Relaxed structures: I4/mmm Sr4As2O(001) on Pm-3m SrZrO3(100)

4 cells of Sr4As2O(001) on 5 of SrZrO3(100), with [100] along [012]; the film is strained by −4.3% and −4.3% in the plane and +2.2% along its normal. The learned potential PET-MAD placed the film on the substrate, for up to three pairs of terminations. DFT then relaxed up to 6 Å on each side of the interface, with the rest of the substrate held and the rest of the film rigid, and the same atoms of each slab alone.

The interface (24 As, 87 O, 73 Sr and 25 Zr atoms), relaxed in r2SCAN+rVV10:
209
Lattice="4.1398 8.2797 0 -8.2797 4.1398 0 0 0 57.6" pbc="T T F"
O -2.088 2.053 7.141
O -6.228 6.193 7.141
O -2.088 6.193 7.141
O 2.052 6.193 7.141
O -2.088 10.333 7.141
Sr -8.268 4.151 7.452
Sr -4.128 4.151 7.452
Sr 0.012 4.151 7.452
Sr -4.128 8.29 7.452
Sr 0.012 8.29 7.452
Zr -2.071 2.069 9.166
O -0.002 2.063 9.223
O -6.213 4.137 9.222
O -2.073 4.137 9.222
O 2.067 4.137 9.222
Zr -6.21 6.209 9.166
O -4.142 6.203 9.223
Zr -2.071 6.209 9.166
O -0.003 6.203 9.223
Zr 2.069 6.209 9.166
O -2.073 8.277 9.222
O 2.067 8.277 9.222
O -4.142 10.342 9.223
Zr -2.071 10.349 9.166
O -0.002 10.342 9.223
O -2.07 2.069 11.298
O -6.21 6.209 11.298
O -2.07 6.209 11.298
O 2.069 6.209 11.298
O -2.07 10.348 11.298
Sr -4.14 4.137 11.358
Sr 0 4.137 11.358
Sr -4.14 8.277 11.358
Sr 0 8.277 11.358
Sr -4.14 12.417 11.358
O -4.14 2.07 13.353
Zr -2.07 2.07 13.353
O 0 2.07 13.353
O -6.21 4.14 13.353
O -2.07 4.14 13.353
O 2.07 4.14 13.353
Zr -6.21 6.21 13.353
O -4.14 6.21 13.353
Zr -2.07 6.21 13.353
O 0 6.21 13.353
Zr 2.07 6.21 13.353
O -2.07 8.28 13.353
O 2.07 8.28 13.353
O -4.14 10.35 13.353
Zr -2.07 10.35 13.353
Sr 0 0 15.423
O -2.07 2.07 15.423
Sr -4.14 4.14 15.423
Sr 0 4.14 15.423
O -6.21 6.21 15.423
O -2.07 6.21 15.423
O 2.07 6.21 15.423
Sr -4.14 8.28 15.423
Sr 0 8.28 15.423
O -2.07 10.35 15.423
O -4.14 2.07 17.493
Zr -2.07 2.07 17.493
O 0 2.07 17.493
O -6.21 4.14 17.493
O -2.07 4.14 17.493
O 2.07 4.14 17.493
Zr -6.21 6.21 17.493
O -4.14 6.21 17.493
Zr -2.07 6.21 17.493
O 0 6.21 17.493
Zr 2.07 6.21 17.493
O -2.07 8.28 17.493
O 2.07 8.28 17.493
O -4.14 10.35 17.493
Zr -2.07 10.35 17.493
Sr 0 0 19.563
O -2.07 2.07 19.563
Sr -4.14 4.14 19.563
Sr 0 4.14 19.563
O -6.21 6.21 19.563
O -2.07 6.21 19.563
O 2.07 6.21 19.563
Sr -4.14 8.28 19.563
Sr 0 8.28 19.563
O -2.07 10.35 19.563
O -2.142 8.274 21.443
O -4.162 2.139 21.459
O -0.002 6.05 21.466
O 1.935 8.281 21.482
Zr -2.117 2.089 21.611
Zr -6.212 6.206 21.648
Zr -2.044 6.189 21.61
Zr 2.075 6.237 21.615
Zr -2.093 10.323 21.602
O -4.15 10.475 21.649
O -0.014 2.102 21.674
O -6.24 4.144 21.732
O -2.134 4.135 21.687
O -6.09 8.28 21.742
O -4.14 6.139 21.773
Sr -0.013 0.217 23.74
O -2.202 1.734 23.682
Sr -4.346 4.133 23.706
Sr 0.234 4.16 23.749
O 1.74 6.38 23.681
O -1.855 6.579 23.659
Sr 0.055 8.29 23.661
O -1.702 10.159 23.655
O -6.276 6.205 23.784
Sr -4.159 8.03 23.77
O -2.076 4.147 24.868
O -4.134 10.349 24.864
Zr -2.193 2.261 25.612
Zr -1.932 6.052 25.56
Zr 2.269 6.336 25.612
Zr -2.219 10.215 25.554
O -6.345 4.069 25.73
O -4.094 6.09 25.695
O -4.224 2.239 25.821
O -0.06 2.223 25.806
O 0.087 5.981 25.78
O -2.294 8.193 25.789
O -6.073 8.318 25.751
O 2.261 8.362 25.825
Zr -6.227 6.168 25.884
Sr 0.705 4.779 27.859
Sr -3.465 7.479 27.877
Sr -0.834 0.766 28.064
Sr -5.007 3.27 28.074
As -2.123 4.038 28.469
As -4.251 10.284 28.467
As -6.231 6.17 28.734
As -0.14 8.114 28.727
O -5.217 3.052 30.639
O -1.063 0.914 30.658
Sr -3.175 1.919 30.843
Sr 1.932 7.136 30.817
Sr -2.102 9.214 30.85
Sr -1.132 6.121 30.854
Sr -0.09 3.01 31
Sr -7.311 4 31.011
Sr -4.18 5.108 31.002
Sr -5.248 8.241 30.995
O -3.193 7.187 31.241
O 0.933 5.068 31.253
As -2.143 4.048 33.217
As -6.283 6.118 33.217
As -0.073 8.188 33.217
As -4.213 10.258 33.217
Sr -1.111 0.945 33.832
Sr -5.25 3.014 33.832
Sr 0.959 5.084 33.832
Sr -3.181 7.154 33.832
Sr -2.146 4.049 36.368
Sr -6.286 6.119 36.368
Sr -0.076 8.189 36.368
Sr -4.216 10.259 36.368
As -1.11 0.942 36.984
As -5.25 3.012 36.984
As 0.96 5.082 36.984
As -3.18 7.152 36.984
Sr -3.18 1.978 39.267
Sr -0.076 3.014 39.266
Sr -7.32 4.048 39.267
O -2.146 4.049 39.264
Sr -4.215 5.084 39.266
O -6.286 6.119 39.264
Sr -1.11 6.118 39.267
Sr 1.994 7.154 39.266
Sr -5.25 8.188 39.267
O -0.076 8.189 39.264
Sr -2.145 9.224 39.266
O -4.216 10.258 39.264
As -1.108 0.943 41.548
As -5.248 3.013 41.548
As 0.962 5.083 41.548
As -3.178 7.153 41.548
Sr -2.146 4.049 42.163
Sr -6.285 6.119 42.163
Sr -0.076 8.189 42.163
Sr -4.216 10.259 42.163
Sr -1.111 0.944 44.699
Sr -5.251 3.014 44.699
Sr 0.959 5.084 44.699
Sr -3.181 7.154 44.699
As -2.145 4.047 45.315
As -6.285 6.117 45.315
As -0.075 8.187 45.315
As -4.215 10.257 45.315
Sr -3.185 1.973 47.673
Sr -0.077 3.013 47.669
Sr -7.325 4.043 47.673
Sr -4.216 5.083 47.669
Sr -1.115 6.113 47.673
Sr 1.993 7.153 47.669
Sr -5.255 8.183 47.673
Sr -2.147 9.223 47.669
O -1.113 0.944 47.908
O -5.252 3.014 47.908
O 0.957 5.084 47.908
O -3.182 7.154 47.908
As -2.147 4.045 49.914
As -6.287 6.115 49.914
As -0.077 8.185 49.914
As -4.217 10.255 49.914
Sr -1.113 0.952 50.487
Sr -5.253 3.022 50.487
Sr 0.957 5.092 50.487
Sr -3.183 7.161 50.487

The strained slab of I4/mmm Sr4As2O(001) alone (24 As, 12 O and 48 Sr atoms), relaxed in r2SCAN+rVV10:
84
Lattice="4.1398 8.2797 0 -8.2797 4.1398 0 0 0 35.84" pbc="T T F"
Sr -1.111 0.937 6.707
Sr -5.252 3.007 6.707
Sr 0.958 5.077 6.708
Sr -3.181 7.147 6.708
As -2.147 4.043 7.253
As -6.286 6.113 7.253
As -0.077 8.182 7.253
As -4.217 10.252 7.253
O -1.112 0.938 9.249
O -5.252 3.007 9.251
O 0.958 5.077 9.255
O -3.181 7.147 9.255
Sr -3.214 1.907 9.499
Sr -0.143 3.04 9.505
Sr -7.289 4.108 9.5
Sr -4.152 5.045 9.504
Sr -1.079 6.178 9.503
Sr 2.058 7.115 9.504
Sr -5.284 8.117 9.501
Sr -2.212 9.25 9.504
As -2.146 4.042 11.875
As -6.286 6.112 11.875
As -0.076 8.182 11.875
As -4.216 10.252 11.875
Sr -1.114 0.938 12.49
Sr -5.253 3.008 12.49
Sr 0.956 5.078 12.49
Sr -3.184 7.148 12.49
Sr -2.149 4.042 15.026
Sr -6.289 6.112 15.026
Sr -0.079 8.182 15.026
Sr -4.219 10.252 15.026
As -1.113 0.936 15.642
As -5.253 3.006 15.642
As 0.957 5.076 15.642
As -3.183 7.146 15.642
Sr -3.183 1.972 17.925
Sr -0.079 3.008 17.924
Sr -7.323 4.042 17.925
O -2.149 4.042 17.922
Sr -4.218 5.078 17.924
O -6.289 6.112 17.922
Sr -1.113 6.112 17.925
Sr 1.991 7.148 17.924
Sr -5.253 8.182 17.925
O -0.079 8.182 17.922
Sr -2.148 9.217 17.924
O -4.219 10.252 17.922
As -1.111 0.937 20.206
As -5.251 3.007 20.206
As 0.959 5.077 20.206
As -3.181 7.147 20.206
Sr -2.149 4.043 20.821
Sr -6.288 6.113 20.821
Sr -0.079 8.183 20.821
Sr -4.219 10.253 20.821
Sr -1.114 0.938 23.357
Sr -5.254 3.007 23.357
Sr 0.956 5.077 23.357
Sr -3.184 7.147 23.357
As -2.148 4.041 23.973
As -6.288 6.111 23.973
As -0.078 8.18 23.973
As -4.218 10.25 23.973
Sr -3.188 1.967 26.331
Sr -0.08 3.007 26.326
Sr -7.328 4.037 26.331
Sr -4.219 5.077 26.326
Sr -1.118 6.107 26.331
Sr 1.99 7.146 26.326
Sr -5.258 8.177 26.331
Sr -2.15 9.216 26.326
O -1.115 0.938 26.566
O -5.255 3.007 26.566
O 0.955 5.077 26.566
O -3.185 7.147 26.566
As -2.15 4.039 28.572
As -6.29 6.109 28.572
As -0.08 8.179 28.572
As -4.22 10.248 28.572
Sr -1.116 0.945 29.145
Sr -5.255 3.015 29.145
Sr 0.954 5.085 29.145
Sr -3.186 7.155 29.145

The interface (24 As, 87 O, 73 Sr and 25 Zr atoms), relaxed in r2SCAN+rVV10:
209
Lattice="4.1398 8.2797 0 -8.2797 4.1398 0 0 0 57.6" pbc="T T F"
Zr -2.072 2.065 7.107
O 0.002 2.064 7.121
O -6.204 4.136 7.12
O -2.064 4.136 7.12
Zr -6.212 6.205 7.107
O -4.138 6.204 7.121
Zr -2.072 6.205 7.107
O 0.002 6.204 7.121
Zr 2.068 6.205 7.107
O -6.204 8.276 7.12
O -2.064 8.276 7.12
O 2.075 8.276 7.12
O -4.138 10.344 7.121
Zr -2.072 10.345 7.107
O 0.002 10.344 7.121
Sr -4.148 4.134 8.941
Sr -0.008 4.134 8.941
Sr -4.148 8.274 8.941
Sr -0.008 8.274 8.941
Sr 4.132 8.274 8.941
O -2.065 2.068 9.061
O -6.205 6.208 9.061
O -2.065 6.208 9.061
O 2.075 6.208 9.061
O -2.065 10.348 9.061
O -4.136 2.07 11.147
O 0.004 2.07 11.147
O -6.196 4.139 11.149
O -2.056 4.139 11.149
O -4.136 6.21 11.147
O 0.004 6.21 11.147
O -6.196 8.279 11.149
O -2.056 8.279 11.149
O 2.084 8.279 11.149
O -4.136 10.35 11.147
Zr -2.069 2.069 11.152
Zr -6.209 6.209 11.152
Zr -2.069 6.209 11.152
Zr 2.071 6.209 11.152
Zr -2.069 10.349 11.152
Sr 0 0 13.198
O -2.07 2.07 13.198
Sr -4.14 4.14 13.198
Sr 0 4.14 13.198
O -6.21 6.21 13.198
O -2.07 6.21 13.198
O 2.07 6.21 13.198
Sr -4.14 8.28 13.198
Sr 0 8.28 13.198
O -2.07 10.35 13.198
O -4.14 2.07 15.268
Zr -2.07 2.07 15.268
O 0 2.07 15.268
O -6.21 4.14 15.268
O -2.07 4.14 15.268
O 2.07 4.14 15.268
Zr -6.21 6.21 15.268
O -4.14 6.21 15.268
Zr -2.07 6.21 15.268
O 0 6.21 15.268
Zr 2.07 6.21 15.268
O -2.07 8.28 15.268
O 2.07 8.28 15.268
O -4.14 10.35 15.268
Zr -2.07 10.35 15.268
Sr 0 0 17.338
O -2.07 2.07 17.338
Sr -4.14 4.14 17.338
Sr 0 4.14 17.338
O -6.21 6.21 17.338
O -2.07 6.21 17.338
O 2.07 6.21 17.338
Sr -4.14 8.28 17.338
Sr 0 8.28 17.338
O -2.07 10.35 17.338
O -4.14 2.07 19.408
Zr -2.07 2.07 19.408
O 0 2.07 19.408
O -6.21 4.14 19.408
O -2.07 4.14 19.408
O 2.07 4.14 19.408
Zr -6.21 6.21 19.408
O -4.14 6.21 19.408
Zr -2.07 6.21 19.408
O 0 6.21 19.408
Zr 2.07 6.21 19.408
O -2.07 8.28 19.408
O 2.07 8.28 19.408
O -4.14 10.35 19.408
Zr -2.07 10.35 19.408
Sr 0.046 8.302 21.309
Sr -0.036 0.085 21.43
O -2.07 1.786 21.387
Sr -4.228 4.196 21.414
Sr 0.048 4.254 21.388
O -6.226 6.009 21.496
O 1.817 6.274 21.506
O -1.961 6.368 21.505
Sr -3.99 8.343 21.506
O -2.011 10.255 21.493
O -1.77 4.182 23.149
O -4.112 10.512 23.234
O -4.172 2.37 23.276
O -0.005 1.974 23.382
Zr -2.107 2.167 23.39
O -6.024 8.308 23.414
O -4.189 5.93 23.482
Zr -6.23 6.224 23.583
Zr -2.11 6.186 23.63
Zr 2.142 6.252 23.585
O -2.442 8.228 23.604
O 1.973 8.328 23.577
Zr -2.069 10.306 23.617
O -6.325 4.113 24.008
O 0.015 6.274 24.018
Sr -0.099 0.363 25.333
O -2.156 2.275 25.379
Sr -4.251 3.85 25.402
Sr -0.342 4.157 25.409
Sr -4.258 8.211 25.456
Sr 0.452 8.312 25.498
O -2.451 5.654 25.628
O 2.699 6.446 25.628
O -6.553 6.675 25.628
O -1.497 9.882 25.599
Sr 3.041 6.789 27.999
Sr -6.896 6.855 27.997
Sr -2.784 5.256 28.083
Sr -1.249 9.372 28.082
As -1.87 1.753 28.561
As -6.102 3.986 28.602
As 0.155 5.951 28.571
As -4.063 8.098 28.697
O -2.943 4.995 30.699
O -0.945 9.138 30.668
Sr -3.982 2.905 30.846
Sr -0.903 3.857 30.838
Sr 1.158 8.095 30.825
Sr 0.121 0.796 30.909
Sr 2.145 4.96 31.015
Sr -5.041 5.988 30.998
Sr -1.892 7.038 31.019
Sr -3.009 10.156 31.041
O 1.167 2.864 31.237
O 3.193 7.022 31.233
As -1.947 1.853 33.23
As -6.087 3.924 33.23
As 0.123 5.993 33.23
As -4.017 8.063 33.23
Sr 1.156 2.89 33.845
Sr -2.984 4.96 33.845
Sr 3.226 7.03 33.845
Sr -0.914 9.1 33.845
Sr -1.949 1.854 36.381
Sr -6.089 3.924 36.381
Sr 0.12 5.994 36.381
Sr -4.019 8.064 36.381
As 1.156 2.887 36.997
As -2.983 4.957 36.997
As 3.226 7.027 36.997
As -0.914 9.097 36.997
Sr 0.121 0.82 39.279
O -1.949 1.854 39.277
Sr -4.019 2.889 39.279
O -6.089 3.924 39.277
Sr -0.913 3.924 39.28
Sr 2.191 4.959 39.279
Sr -5.053 5.993 39.28
O 0.121 5.994 39.277
Sr -1.949 7.029 39.279
O -4.019 8.064 39.277
Sr 1.157 8.063 39.28
Sr -2.983 10.133 39.28
As 1.158 2.889 41.561
As -2.982 4.958 41.561
As 3.228 7.028 41.561
As -0.912 9.098 41.561
Sr -1.949 1.855 42.176
Sr -6.089 3.925 42.176
Sr 0.121 5.995 42.176
Sr -4.019 8.065 42.176
Sr 1.155 2.889 44.712
Sr -2.985 4.959 44.712
Sr 3.225 7.029 44.712
Sr -0.915 9.099 44.712
As -1.948 1.852 45.328
As -6.088 3.922 45.328
As 0.121 5.992 45.328
As -4.018 8.062 45.328
Sr 0.12 0.818 47.682
Sr -4.02 2.888 47.682
Sr -0.918 3.919 47.686
Sr 2.19 4.958 47.682
Sr -5.058 5.989 47.686
Sr -1.95 7.028 47.682
Sr 1.151 8.059 47.686
Sr -2.988 10.128 47.686
O 1.154 2.889 47.921
O -2.986 4.959 47.921
O 3.224 7.029 47.921
O -0.916 9.099 47.921
As -1.95 1.851 49.927
As -6.09 3.92 49.927
As 0.12 5.99 49.927
As -4.02 8.06 49.927
Sr 1.154 2.897 50.5
Sr -2.986 4.967 50.5
Sr 3.224 7.037 50.5
Sr -0.916 9.107 50.5
